Relaxed structures from a DFT study of a vacancy of W in free-standing monolayer WS2 (2H) under 2% biaxial compression

They can include metastable forms and reference structures, such as a clean host or a free molecule. Learned potentials proposed many of the starting structures, and made any amorphous part.

A slab (S72W35, charge +2, net moment 2 μB), relaxed in r2SCAN+rVV10:
107
Lattice="18.6395 0 0 -9.3197 16.1423 0 0 0 19" pbc="T T F"
S 3.083 1.78 7.92
S 6.211 1.795 7.911
S 9.321 1.795 7.912
S 12.429 1.794 7.916
S 15.556 1.778 7.927
S -1.553 4.507 7.903
S 1.55 4.507 7.901
S 4.661 4.481 7.91
S 7.768 4.484 7.912
S 10.873 4.483 7.914
S 13.978 4.48 7.915
S -3.11 7.176 7.913
S -0.001 7.184 7.91
S 3.108 7.177 7.911
S 6.215 7.173 7.91
S 9.32 7.173 7.913
S 12.424 7.172 7.912
S -4.66 9.861 7.913
S -1.553 9.865 7.911
S 1.552 9.865 7.912
S 4.659 9.862 7.914
S 7.768 9.865 7.913
S 10.869 9.865 7.913
S -6.194 12.545 7.903
S -3.099 12.55 7.911
S 6.192 12.546 7.907
S 0 12.554 7.913
S 3.099 12.551 7.914
S 9.318 12.582 7.926
S -4.641 15.231 7.901
S -1.55 15.246 7.913
S 1.551 15.246 7.915
S 4.641 15.232 7.909
S 0 1.774 7.975
S -7.785 15.255 7.976
S 7.79 15.259 7.989
W 6.215 0.004 9.497
W 9.319 0.004 9.5
W 12.423 0.003 9.503
W -1.539 2.73 9.499
W 1.539 2.729 9.495
W 4.65 2.685 9.496
W 7.766 2.69 9.498
W 10.873 2.689 9.501
W 13.989 2.684 9.502
W -0.001 5.39 9.498
W 3.111 5.38 9.496
W 6.213 5.38 9.497
W 9.32 5.38 9.499
W 12.426 5.38 9.501
W 15.528 5.381 9.5
W -1.555 8.074 9.499
W 1.554 8.073 9.498
W 4.663 8.068 9.498
W 7.766 8.071 9.499
W 10.873 8.071 9.5
W 13.975 8.069 9.5
W -3.105 10.759 9.499
W -0.001 10.761 9.5
W 3.104 10.758 9.501
W 6.215 10.756 9.501
W 9.319 10.771 9.5
W 12.423 10.757 9.499
W -7.726 13.444 9.498
W -4.653 13.447 9.498
W 4.651 13.446 9.503
W 7.724 13.444 9.504
W -1.551 13.451 9.499
W 1.549 13.451 9.502
W -6.187 16.109 9.495
W 6.186 16.109 9.504
S 0 1.766 11.012
S -7.79 15.259 11.013
S 7.783 15.253 11.027
S 3.081 1.779 11.07
S 6.21 1.795 11.084
S 9.318 1.796 11.088
S 12.427 1.795 11.089
S 15.558 1.78 11.076
S -1.55 4.506 11.094
S 1.551 4.505 11.091
S 4.66 4.481 11.083
S 7.766 4.484 11.084
S 10.872 4.484 11.086
S 13.979 4.481 11.087
S -3.109 7.177 11.086
S 0 7.182 11.086
S 3.108 7.175 11.084
S 6.215 7.172 11.086
S 9.319 7.173 11.085
S 12.424 7.173 11.088
S -4.66 9.862 11.086
S -1.554 9.865 11.087
S 1.552 9.864 11.087
S 4.658 9.86 11.086
S 7.769 9.864 11.086
S 10.87 9.865 11.086
S -6.193 12.546 11.094
S 3.098 12.549 11.09
S 6.191 12.543 11.098
S -3.1 12.551 11.087
S -0.002 12.554 11.088
S 9.32 12.581 11.076
S -4.643 15.233 11.092
S -1.552 15.246 11.085
S 1.548 15.246 11.088
S 4.641 15.232 11.099

A slab (S72W35, charge +2), relaxed in r2SCAN+rVV10:
107
Lattice="18.6395 0 0 -9.3197 16.1423 0 0 0 19" pbc="T T F"
S 0.044 1.829 7.92
S 3.085 1.788 7.944
S 6.206 1.793 7.918
S 9.321 1.792 7.901
S 12.443 1.785 7.892
S 15.586 1.762 7.894
S -1.538 4.516 7.892
S 1.567 4.519 7.893
S 4.665 4.479 7.909
S 7.772 4.48 7.904
S 10.883 4.477 7.898
S 13.994 4.472 7.892
S -3.111 7.184 7.9
S -0.003 7.194 7.895
S 3.108 7.183 7.902
S 6.22 7.17 7.902
S 9.325 7.17 7.904
S 12.427 7.173 7.901
S -4.674 9.875 7.914
S -1.567 9.877 7.905
S 1.543 9.87 7.9
S 4.652 9.857 7.902
S 7.772 9.861 7.909
S 10.87 9.87 7.918
S 3.086 12.546 7.895
S 6.187 12.522 7.892
S -6.228 12.577 7.923
S -3.124 12.564 7.915
S -0.019 12.558 7.905
S 9.313 12.574 7.942
S -4.688 15.246 7.923
S 1.542 15.242 7.9
S 4.638 15.215 7.891
S 7.751 15.182 7.912
S -1.57 15.251 7.913
S -7.898 15.321 8.046
W 6.2 0.008 9.51
W 9.317 0.002 9.488
W -1.49 2.703 9.46
W 4.657 2.694 9.506
W 7.772 2.689 9.494
W 10.888 2.683 9.483
W 14.013 2.67 9.471
W 1.551 2.762 9.516
W -3.105 5.383 9.482
W 0.01 5.405 9.481
W 3.122 5.397 9.495
W 6.218 5.378 9.492
W 9.33 5.374 9.486
W 12.439 5.37 9.483
W -1.559 8.08 9.488
W 1.549 8.08 9.487
W 4.664 8.067 9.488
W 7.77 8.067 9.492
W 10.876 8.065 9.494
W 13.976 8.071 9.488
W 6.206 10.739 9.495
W -3.119 10.766 9.498
W -0.009 10.766 9.491
W 3.096 10.759 9.487
W 9.314 10.761 9.506
W 12.412 10.767 9.511
W 4.642 13.43 9.481
W 7.703 13.417 9.512
W -7.763 13.463 9.53
W -4.675 13.46 9.508
W -1.565 13.458 9.498
W 1.541 13.45 9.488
W -6.221 16.132 9.531
W 3.104 16.138 9.481
W 6.232 16.079 9.459
S 0.06 1.803 11.024
S 15.601 1.753 11.027
S 7.791 15.191 11.019
S -7.828 15.28 11.049
S 3.092 1.805 11.096
S 6.221 1.801 11.09
S 9.333 1.795 11.074
S 12.452 1.788 11.063
S -1.54 4.488 11.061
S 1.565 4.548 11.09
S 4.668 4.494 11.086
S 7.777 4.484 11.076
S 10.887 4.475 11.069
S 13.997 4.463 11.063
S -3.106 7.172 11.074
S -0.005 7.19 11.075
S 3.11 7.189 11.076
S 6.218 7.17 11.077
S 9.324 7.164 11.077
S 12.431 7.16 11.075
S -4.667 9.861 11.085
S -1.561 9.869 11.079
S 1.546 9.868 11.076
S 4.648 9.853 11.076
S 7.761 9.852 11.086
S 10.87 9.853 11.09
S 6.164 12.513 11.089
S -6.212 12.555 11.109
S -3.111 12.557 11.088
S -0.008 12.558 11.079
S 3.089 12.55 11.075
S 9.3 12.562 11.094
S -4.659 15.243 11.109
S 1.555 15.244 11.073
S 4.661 15.23 11.06
S -1.554 15.252 11.085

A slab (S72W35), relaxed in r2SCAN+rVV10:
107
Lattice="18.6395 0 0 -9.3197 16.1423 0 0 0 19" pbc="T T F"
S 3.083 1.781 7.827
S -0.005 1.86 7.821
S 1.556 4.533 7.847
S -7.703 15.202 7.805
S -4.614 15.224 7.842
S 15.566 1.748 7.934
S 6.218 1.792 7.855
S 9.329 1.794 7.881
S 12.441 1.786 7.901
S -1.566 4.506 7.871
S 4.66 4.489 7.857
S 7.77 4.486 7.874
S 10.876 4.48 7.886
S 13.981 4.467 7.889
S -3.11 7.179 7.875
S -0.001 7.193 7.866
S 3.112 7.192 7.871
S 6.218 7.182 7.882
S 9.318 7.178 7.886
S 12.421 7.171 7.883
S -4.656 9.857 7.874
S -1.548 9.867 7.874
S 1.559 9.873 7.883
S 4.662 9.873 7.895
S 7.766 9.88 7.9
S 10.859 9.873 7.887
S -6.198 12.53 7.865
S -3.089 12.544 7.863
S 0.012 12.555 7.882
S 3.114 12.559 7.904
S 6.212 12.565 7.939
S 9.295 12.603 7.928
S -1.534 15.241 7.869
S 1.563 15.243 7.895
S 4.67 15.239 7.94
S 7.843 15.289 8.058
W 6.224 -0.001 9.442
W 1.507 2.707 9.387
W 4.641 2.679 9.424
W -0.001 5.399 9.444
W 3.111 5.39 9.444
W -4.644 13.441 9.439
W -6.222 16.093 9.381
W 9.32 0 9.467
W 12.416 0 9.494
W -1.514 2.711 9.462
W 7.761 2.688 9.454
W 10.876 2.689 9.474
W 13.996 2.68 9.488
W -3.113 5.391 9.462
W 6.209 5.377 9.455
W 9.319 5.38 9.466
W 12.428 5.377 9.47
W -4.66 8.07 9.463
W -1.553 8.076 9.459
W 1.553 8.076 9.46
W 4.66 8.071 9.469
W 7.767 8.074 9.474
W 10.872 8.074 9.469
W -6.208 10.75 9.46
W -3.102 10.759 9.458
W 0 10.761 9.466
W 3.103 10.76 9.481
W 6.209 10.752 9.494
W 9.319 10.779 9.485
W -1.549 13.449 9.458
W 1.551 13.449 9.481
W 4.646 13.443 9.515
W -7.729 13.476 9.451
W 7.735 13.483 9.551
W 6.226 16.098 9.555
S -7.803 15.261 10.943
S -0.005 1.765 10.959
S 3.052 1.76 10.962
S 6.189 1.792 11.024
S 9.309 1.796 11.049
S -1.548 4.511 11.036
S 1.552 4.48 11.01
S 4.647 4.463 11.025
S 7.758 4.478 11.043
S -3.105 7.181 11.048
S 0 7.177 11.042
S 3.103 7.168 11.044
S -4.654 9.863 11.046
S -1.555 9.864 11.048
S -6.189 12.549 11.03
S -3.105 12.555 11.04
S -4.666 15.246 11.005
S -1.561 15.245 11.042
S 12.427 1.799 11.07
S 15.572 1.798 11.072
S 10.871 4.485 11.055
S 13.986 4.487 11.057
S 6.211 7.163 11.05
S 9.321 7.171 11.054
S 12.427 7.175 11.052
S 4.65 9.849 11.068
S 1.546 9.858 11.056
S 7.773 9.863 11.069
S 10.879 9.869 11.056
S 3.084 12.542 11.08
S 6.183 12.521 11.1
S -0.01 12.552 11.055
S 9.345 12.588 11.066
S 1.535 15.244 11.067
S 4.615 15.235 11.1
S 7.669 15.188 11.195

A slab (S72W35), relaxed in r2SCAN+rVV10:
107
Lattice="18.6395 0 0 -9.3197 16.1423 0 0 0 19" pbc="T T F"
S 3.066 1.781 7.934
S 6.204 1.796 7.913
S 9.321 1.797 7.914
S 12.438 1.795 7.918
S 15.576 1.776 7.949
S -1.552 4.497 7.936
S 1.552 4.501 7.933
S 4.652 4.478 7.919
S 7.764 4.483 7.915
S 10.875 4.482 7.915
S 13.987 4.475 7.921
S -3.105 7.175 7.915
S 0 7.178 7.918
S 3.105 7.176 7.917
S 6.213 7.171 7.914
S 9.319 7.173 7.91
S 12.426 7.169 7.912
S -4.652 9.856 7.905
S -1.55 9.861 7.91
S 1.551 9.862 7.912
S 4.653 9.858 7.909
S 7.766 9.868 7.905
S 10.871 9.868 7.902
S -6.186 12.534 7.896
S -3.093 12.548 7.901
S 3.096 12.549 7.907
S 6.188 12.538 7.907
S 0.001 12.552 7.909
S 9.316 12.591 7.905
S -7.719 15.22 7.877
S -4.632 15.238 7.904
S -1.545 15.244 7.908
S 1.549 15.244 7.911
S 4.64 15.24 7.917
S 7.742 15.232 7.918
S 0.001 1.786 7.977
W 6.225 0 9.493
W 9.32 0 9.497
W 12.414 0 9.499
W -1.509 2.707 9.532
W 1.51 2.707 9.521
W 4.644 2.681 9.502
W 7.763 2.689 9.499
W 10.877 2.689 9.5
W 13.996 2.681 9.508
W -3.113 5.391 9.507
W 0 5.399 9.514
W 3.113 5.391 9.507
W 6.21 5.378 9.501
W 9.32 5.381 9.498
W 12.429 5.378 9.5
W -4.66 8.071 9.496
W -1.553 8.075 9.502
W 1.553 8.075 9.503
W 4.66 8.071 9.499
W 7.767 8.075 9.494
W 10.872 8.075 9.492
W -6.207 10.751 9.486
W -3.102 10.759 9.492
W 0 10.761 9.497
W 3.102 10.759 9.496
W 6.207 10.751 9.491
W 9.32 10.78 9.482
W -4.644 13.442 9.483
W -1.549 13.449 9.493
W 1.549 13.449 9.496
W 4.643 13.442 9.494
W -7.73 13.482 9.462
W 7.729 13.481 9.479
W -6.22 16.096 9.482
W 6.22 16.095 9.507
S 9.323 12.602 11.041
S -7.771 15.248 11.023
S -0.001 1.849 11.123
S 3.076 1.764 11.07
S 6.206 1.789 11.082
S 9.319 1.794 11.083
S 12.43 1.79 11.087
S 15.561 1.77 11.084
S -1.56 4.518 11.098
S 1.56 4.513 11.096
S 4.658 4.476 11.088
S 7.766 4.483 11.083
S 10.873 4.484 11.084
S 13.981 4.48 11.09
S -3.111 7.185 11.088
S 0 7.19 11.095
S 3.11 7.183 11.09
S 6.217 7.176 11.082
S 9.32 7.178 11.079
S 12.422 7.177 11.08
S -4.659 9.865 11.078
S -1.554 9.869 11.084
S 1.552 9.868 11.085
S 4.658 9.863 11.082
S 7.774 9.876 11.073
S 10.868 9.877 11.071
S -6.202 12.548 11.059
S 3.098 12.55 11.084
S 6.2 12.543 11.07
S -3.102 12.552 11.078
S -0.002 12.554 11.082
S -4.644 15.233 11.067
S -1.55 15.242 11.081
S 1.546 15.242 11.084
S 4.635 15.231 11.08
S 7.747 15.234 11.064

A slab (S72W35, net moment 2 μB), relaxed in r2SCAN+rVV10:
107
Lattice="18.6395 0 0 -9.3197 16.1423 0 0 0 19" pbc="T T F"
S 7.635 15.168 7.841
S 9.327 1.798 7.942
S 12.441 1.794 7.93
S 15.592 1.766 7.942
S 7.78 4.491 7.946
S 10.888 4.489 7.941
S 14.002 4.475 7.943
S 3.102 7.163 7.949
S 6.221 7.178 7.941
S 9.333 7.184 7.94
S 12.435 7.179 7.946
S 1.533 9.848 7.942
S 4.639 9.844 7.929
S 7.774 9.875 7.929
S 10.877 9.888 7.943
S -0.025 12.546 7.942
S 3.065 12.531 7.918
S 6.156 12.508 7.901
S 9.325 12.618 7.94
S 1.525 15.238 7.929
S 4.592 15.219 7.902
S 3.131 1.808 7.978
S 6.227 1.801 7.958
S -1.523 4.461 7.964
S 1.562 4.471 7.966
S 4.673 4.491 7.958
S -3.101 7.165 7.956
S -0.002 7.16 7.957
S -4.666 9.874 7.955
S -1.566 9.858 7.953
S -6.217 12.592 7.963
S -3.12 12.56 7.957
S -1.565 15.247 7.95
S -4.667 15.259 7.965
S 0.054 1.67 8.064
S -7.844 15.351 8.058
W 6.221 0.008 9.546
W 9.315 0.001 9.526
W -1.475 2.658 9.541
W 7.785 2.699 9.534
W 10.89 2.69 9.521
W 14.011 2.669 9.515
W -3.094 5.363 9.537
W 3.118 5.383 9.545
W 6.23 5.392 9.534
W 9.335 5.389 9.526
W 12.443 5.378 9.527
W -4.658 8.072 9.536
W -1.554 8.065 9.54
W 1.55 8.063 9.536
W 4.659 8.066 9.525
W 7.775 8.085 9.52
W 10.879 8.086 9.527
W 3.089 10.749 9.516
W 6.196 10.744 9.505
W -6.222 10.782 9.537
W -3.113 10.764 9.54
W -0.012 10.755 9.532
W 9.317 10.797 9.514
W 1.533 13.443 9.517
W 4.62 13.428 9.491
W -7.755 13.534 9.538
W -4.662 13.466 9.549
W -1.562 13.453 9.537
W 7.687 13.465 9.468
W 3.084 16.135 9.506
W 6.186 16.068 9.468
W 3.133 0.036 9.575
W 1.597 2.696 9.577
W 4.687 2.706 9.553
W 0.012 5.372 9.55
S 7.735 15.226 11.004
S 0.061 1.748 11.127
S 15.579 1.729 11.071
S 6.245 1.804 11.13
S 9.341 1.797 11.112
S 12.447 1.783 11.097
S -1.537 4.46 11.126
S 1.57 4.5 11.147
S 4.685 4.506 11.13
S 7.788 4.496 11.116
S 10.889 4.484 11.108
S 13.995 4.459 11.109
S -3.106 7.163 11.121
S 0.001 7.172 11.128
S 3.112 7.18 11.122
S 6.227 7.19 11.111
S 9.328 7.187 11.108
S 12.428 7.175 11.114
S -4.67 9.871 11.121
S -1.559 9.862 11.123
S 1.547 9.861 11.114
S 4.65 9.861 11.102
S 7.768 9.887 11.096
S 10.858 9.89 11.109
S 3.087 12.543 11.097
S 6.174 12.538 11.076
S -6.227 12.583 11.125
S -3.109 12.557 11.128
S -0.007 12.551 11.115
S 9.288 12.626 11.07
S -1.546 15.247 11.123
S 1.546 15.238 11.103
S 4.628 15.219 11.075
S -7.78 15.323 11.12
S -4.639 15.251 11.147
S 3.153 1.82 11.159

A slab (S72W35), relaxed in r2SCAN+rVV10:
107
Lattice="18.6395 0 0 -9.3197 16.1423 0 0 0 19" pbc="T T F"
S 0 1.896 7.746
S -1.601 4.543 7.912
S 1.602 4.543 7.912
S 3.123 1.77 7.989
S 15.517 1.772 7.987
S 4.685 4.486 8.038
S 13.955 4.486 8.037
S -3.126 7.195 8.029
S 0.001 7.213 7.994
S 3.128 7.194 8.03
S -1.553 9.878 8.044
S 1.555 9.878 8.044
S -7.684 15.186 8.031
S -4.603 15.222 8.045
S 4.604 15.222 8.044
S 7.685 15.186 8.029
S 6.222 1.799 8.066
S 9.32 1.801 8.086
S 12.418 1.799 8.065
S 7.775 4.487 8.082
S 10.865 4.487 8.082
S 6.228 7.18 8.072
S 9.32 7.179 8.087
S 12.413 7.18 8.071
S -4.656 9.86 8.065
S 4.657 9.86 8.065
S 7.775 9.875 8.081
S 10.866 9.876 8.081
S -6.169 12.522 8.061
S -3.085 12.549 8.063
S 3.086 12.548 8.062
S 6.171 12.522 8.06
S 0.001 12.56 8.065
S 9.321 12.615 8.101
S -1.538 15.248 8.073
S 1.539 15.248 8.072
W -1.5 2.766 9.446
W 1.5 2.766 9.447
S 0.001 0.882 9.532
W 0.001 5.372 9.522
W 6.226 0 9.649
W 12.415 0 9.648
W 4.634 2.694 9.618
W 14.006 2.695 9.617
W -3.104 5.383 9.592
W 3.105 5.383 9.592
W -4.656 8.067 9.645
W -1.553 8.069 9.606
W 1.554 8.069 9.606
W 4.657 8.067 9.645
W -3.096 10.755 9.647
W 0.001 10.757 9.638
W 3.098 10.755 9.646
W -4.634 13.439 9.647
W 4.635 13.439 9.646
W -7.681 13.475 9.647
W 7.682 13.475 9.646
W -6.184 16.116 9.587
W 6.186 16.117 9.584
W 9.321 0.004 9.666
W 7.761 2.694 9.666
W 10.88 2.694 9.665
W 6.21 5.383 9.651
W 9.32 5.385 9.672
W 12.431 5.383 9.651
W 7.768 8.08 9.667
W 10.873 8.08 9.667
W -6.2 10.748 9.658
W 6.202 10.748 9.657
W 9.32 10.791 9.663
W -1.544 13.451 9.656
W 1.546 13.451 9.656
S 2.967 1.791 11.12
S 15.673 1.791 11.119
S -1.498 4.437 11.12
S 1.499 4.437 11.12
S 6.173 1.802 11.228
S 12.468 1.802 11.228
S 4.625 4.477 11.208
S 7.755 4.487 11.249
S 10.886 4.487 11.249
S 14.016 4.477 11.207
S 0.001 7.131 11.159
S -3.084 7.153 11.202
S 3.085 7.153 11.202
S 6.203 7.173 11.241
S 12.437 7.173 11.241
S -1.543 9.841 11.218
S 1.545 9.841 11.218
S -4.642 9.851 11.237
S 4.644 9.851 11.237
S 7.769 9.882 11.247
S 10.872 9.882 11.247
S -6.173 12.538 11.24
S -3.091 12.546 11.24
S 0.001 12.542 11.238
S 3.093 12.546 11.239
S 6.174 12.538 11.239
S 9.32 12.633 11.204
S -7.716 15.231 11.185
S -1.553 15.246 11.246
S 1.555 15.246 11.245
S 7.719 15.231 11.182
S -4.657 15.252 11.216
S 4.66 15.253 11.214
S 9.321 1.8 11.251
S 9.32 7.181 11.254

A slab (S72W35, net moment 4 μB), relaxed in r2SCAN+rVV10:
107
Lattice="18.6395 0 0 -9.3197 16.1423 0 0 0 19" pbc="T T F"
S 3.107 1.797 7.917
S 6.216 1.795 7.915
S 9.326 1.792 7.915
S 12.444 1.787 7.916
S 15.586 1.763 7.935
S -1.54 4.504 7.908
S 1.555 4.505 7.904
S 4.664 4.488 7.915
S 7.772 4.482 7.916
S 10.882 4.478 7.916
S 13.994 4.47 7.916
S -3.107 7.177 7.916
S 0 7.187 7.914
S 3.107 7.179 7.914
S 6.216 7.172 7.916
S 9.324 7.169 7.916
S 12.431 7.168 7.915
S -4.668 9.87 7.916
S -1.56 9.87 7.915
S 1.547 9.867 7.914
S 4.655 9.86 7.914
S 7.764 9.857 7.915
S 10.873 9.86 7.916
S 3.095 12.547 7.913
S 6.195 12.54 7.903
S -6.226 12.571 7.912
S -3.117 12.56 7.916
S -0.009 12.557 7.914
S 9.317 12.55 7.916
S -4.681 15.248 7.912
S -1.563 15.248 7.916
S 1.549 15.243 7.915
S 4.648 15.223 7.906
S 0.02 1.766 7.984
S 7.795 15.236 7.976
S -7.854 15.295 7.975
W 3.094 0.012 9.501
W 6.202 0.002 9.5
W 9.316 -0.001 9.499
W -1.501 2.725 9.5
W 1.575 2.724 9.501
W 4.664 2.694 9.5
W 7.772 2.688 9.5
W 10.885 2.683 9.5
W 14.007 2.674 9.5
W -3.102 5.38 9.5
W 0.005 5.396 9.5
W 3.11 5.389 9.5
W 6.218 5.38 9.5
W 9.327 5.376 9.5
W 12.438 5.372 9.5
W -4.662 8.073 9.5
W -1.555 8.078 9.5
W 1.554 8.077 9.5
W 4.66 8.07 9.501
W 7.769 8.066 9.501
W 10.877 8.066 9.5
W -3.114 10.766 9.5
W -0.007 10.765 9.5
W 3.101 10.757 9.5
W 6.207 10.753 9.5
W 9.318 10.755 9.5
W 12.418 10.769 9.5
W 1.546 13.449 9.499
W 4.648 13.438 9.499
W 7.748 13.414 9.498
W -4.674 13.459 9.501
W -1.562 13.455 9.5
W 10.856 13.455 9.501
W 3.109 16.137 9.499
W 6.209 16.078 9.499
S 0.021 1.771 11.022
S 7.8 15.241 11.015
S -7.853 15.295 11.027
S 3.108 1.797 11.085
S 6.216 1.794 11.085
S 9.327 1.791 11.084
S 12.444 1.787 11.083
S 15.585 1.762 11.064
S -1.54 4.504 11.093
S 1.556 4.506 11.097
S 4.664 4.488 11.086
S 7.773 4.481 11.085
S 10.883 4.477 11.083
S 13.993 4.47 11.084
S -3.107 7.177 11.084
S 0 7.187 11.087
S 3.107 7.18 11.087
S 6.216 7.172 11.086
S 9.324 7.169 11.085
S 12.431 7.168 11.085
S -4.667 9.87 11.084
S -1.56 9.87 11.086
S 1.547 9.868 11.086
S 4.655 9.861 11.087
S 7.764 9.858 11.086
S 10.873 9.861 11.085
S 3.095 12.548 11.086
S 6.195 12.542 11.096
S -6.226 12.571 11.089
S -3.117 12.56 11.084
S -0.009 12.557 11.085
S 9.316 12.551 11.084
S -4.68 15.247 11.088
S -1.563 15.248 11.084
S 1.55 15.243 11.083
S 4.649 15.223 11.091

A slab (S72W35, charge +1, net moment 1 μB), relaxed in r2SCAN+rVV10:
107
Lattice="18.6395 0 0 -9.3197 16.1423 0 0 0 19" pbc="T T F"
S 0.038 1.789 7.911
S 3.103 1.795 7.881
S 6.223 1.799 7.886
S 9.33 1.796 7.896
S 12.441 1.788 7.905
S 15.574 1.751 7.93
S -1.545 4.487 7.89
S 1.562 4.52 7.877
S 4.67 4.491 7.888
S 7.776 4.488 7.894
S 10.881 4.481 7.898
S 13.988 4.467 7.899
S -3.108 7.172 7.891
S -0.001 7.182 7.888
S 3.111 7.182 7.892
S 6.22 7.179 7.896
S 9.323 7.177 7.897
S 12.426 7.171 7.894
S -4.664 9.863 7.889
S -1.556 9.864 7.89
S 1.549 9.865 7.894
S 4.653 9.86 7.9
S 7.767 9.873 7.902
S 10.864 9.873 7.895
S 3.095 12.548 7.902
S 6.187 12.539 7.918
S -6.208 12.558 7.88
S -3.103 12.551 7.885
S -0.003 12.553 7.894
S 9.3 12.597 7.92
S -4.634 15.237 7.87
S -1.547 15.246 7.89
S 1.549 15.242 7.901
S 4.641 15.23 7.921
S -7.766 15.276 7.904
S 7.757 15.23 7.965
W -6.192 16.123 9.449
W 6.218 0.006 9.47
W 9.318 0.002 9.482
W -1.506 2.694 9.481
W 1.546 2.728 9.454
W 4.66 2.691 9.467
W 7.773 2.692 9.478
W 10.882 2.689 9.485
W 14.002 2.675 9.491
W -3.105 5.377 9.477
W 0.005 5.39 9.472
W 3.117 5.387 9.474
W 6.219 5.383 9.479
W 9.327 5.382 9.482
W 12.435 5.376 9.482
W -1.556 8.071 9.476
W 1.551 8.072 9.478
W 4.662 8.068 9.483
W 7.771 8.075 9.484
W 10.875 8.076 9.48
W 13.978 8.07 9.477
W 6.204 10.745 9.492
W -3.11 10.761 9.474
W -0.007 10.759 9.479
W 3.096 10.755 9.487
W 9.317 10.781 9.486
W 12.421 10.765 9.473
W 1.542 13.447 9.487
W 4.635 13.435 9.501
W -7.746 13.481 9.468
W -4.656 13.453 9.466
W -1.557 13.451 9.476
W 7.713 13.466 9.515
W 3.092 16.14 9.493
W 6.212 16.084 9.52
S 0.029 1.753 10.989
S 3.089 1.784 11.032
S -7.826 15.306 10.951
S 6.213 1.796 11.058
S 9.323 1.796 11.068
S 12.435 1.793 11.075
S 15.576 1.773 11.067
S -1.541 4.493 11.061
S 1.558 4.5 11.06
S 4.664 4.481 11.06
S 7.772 4.485 11.065
S 10.88 4.485 11.068
S 13.991 4.478 11.068
S -3.107 7.174 11.062
S -0.002 7.177 11.063
S 3.106 7.174 11.065
S 6.218 7.173 11.068
S 9.326 7.176 11.067
S 12.429 7.174 11.065
S -4.664 9.867 11.06
S -1.561 9.863 11.063
S 1.542 9.859 11.069
S 4.648 9.852 11.074
S 7.772 9.867 11.074
S 10.874 9.874 11.065
S 3.082 12.541 11.081
S 6.177 12.521 11.087
S -6.206 12.566 11.055
S -3.111 12.555 11.059
S -0.013 12.551 11.067
S 9.323 12.595 11.061
S -4.655 15.242 11.054
S -1.559 15.246 11.062
S 1.537 15.241 11.074
S 4.617 15.227 11.087
S 7.688 15.19 11.13

A slab (S72W35, charge +1, net moment 3 μB), relaxed in r2SCAN+rVV10:
107
Lattice="18.6395 0 0 -9.3197 16.1423 0 0 0 19" pbc="T T F"
S 3.121 1.802 7.909
S 6.223 1.798 7.914
S 9.325 1.797 7.913
S 12.434 1.793 7.914
S 15.567 1.767 7.929
S -1.542 4.489 7.907
S 1.556 4.488 7.908
S 4.669 4.491 7.914
S 7.774 4.488 7.914
S 10.878 4.485 7.914
S 13.986 4.476 7.911
S -3.106 7.171 7.913
S 0.001 7.175 7.912
S 3.108 7.172 7.913
S 6.219 7.177 7.914
S 9.323 7.178 7.914
S 12.427 7.175 7.912
S -4.662 9.866 7.913
S -1.556 9.863 7.912
S 1.547 9.859 7.913
S 4.653 9.857 7.914
S 7.77 9.871 7.915
S 10.869 9.874 7.912
S 3.088 12.544 7.911
S 6.178 12.537 7.903
S -6.202 12.561 7.906
S -3.105 12.555 7.912
S -0.007 12.552 7.912
S 9.314 12.597 7.929
S -4.655 15.245 7.908
S -1.555 15.247 7.913
S 1.544 15.243 7.913
S 4.628 15.223 7.903
S 0.016 1.735 7.981
S 7.752 15.236 7.978
S -7.806 15.285 7.975
W 3.125 0.02 9.497
W 6.216 0.004 9.5
W 9.316 0.003 9.499
W -1.511 2.706 9.499
W 1.579 2.696 9.498
W 4.67 2.696 9.5
W 7.774 2.694 9.5
W 10.88 2.69 9.499
W 13.997 2.681 9.498
W 0.003 5.382 9.499
W 3.112 5.381 9.5
W 6.221 5.385 9.501
W 9.326 5.384 9.499
W 12.433 5.38 9.497
W 15.534 5.373 9.497
W -4.661 8.07 9.497
W -1.553 8.07 9.498
W 1.553 8.068 9.499
W 4.661 8.067 9.5
W 7.77 8.077 9.5
W 10.876 8.077 9.498
W -3.108 10.762 9.498
W -0.005 10.759 9.499
W 3.098 10.753 9.499
W 6.207 10.754 9.5
W 9.321 10.78 9.499
W 12.421 10.766 9.497
W 1.542 13.448 9.499
W 4.638 13.439 9.5
W 7.705 13.438 9.501
W -7.73 13.48 9.498
W -4.657 13.453 9.498
W -1.556 13.453 9.499
W 3.097 16.141 9.499
W 6.171 16.096 9.5
S 0.011 1.731 11.012
S 7.742 15.23 11.033
S -7.817 15.287 11.008
S 3.118 1.799 11.088
S 6.223 1.797 11.086
S 9.326 1.797 11.086
S 12.435 1.793 11.083
S 15.565 1.768 11.069
S -1.544 4.49 11.089
S 1.554 4.487 11.09
S 4.668 4.49 11.087
S 7.775 4.488 11.086
S 10.88 4.485 11.083
S 13.987 4.477 11.083
S -3.107 7.171 11.081
S 0 7.175 11.085
S 3.107 7.172 11.087
S 6.219 7.177 11.086
S 9.325 7.179 11.084
S 12.428 7.175 11.083
S -4.662 9.866 11.082
S -1.557 9.862 11.084
S 1.547 9.86 11.086
S 4.653 9.857 11.086
S 7.771 9.872 11.084
S 10.87 9.874 11.084
S 3.088 12.544 11.087
S 6.177 12.537 11.097
S -6.203 12.561 11.089
S -3.106 12.555 11.085
S -0.008 12.552 11.085
S 9.315 12.596 11.069
S -4.658 15.245 11.089
S -1.555 15.247 11.086
S 1.544 15.243 11.085
S 4.627 15.223 11.096
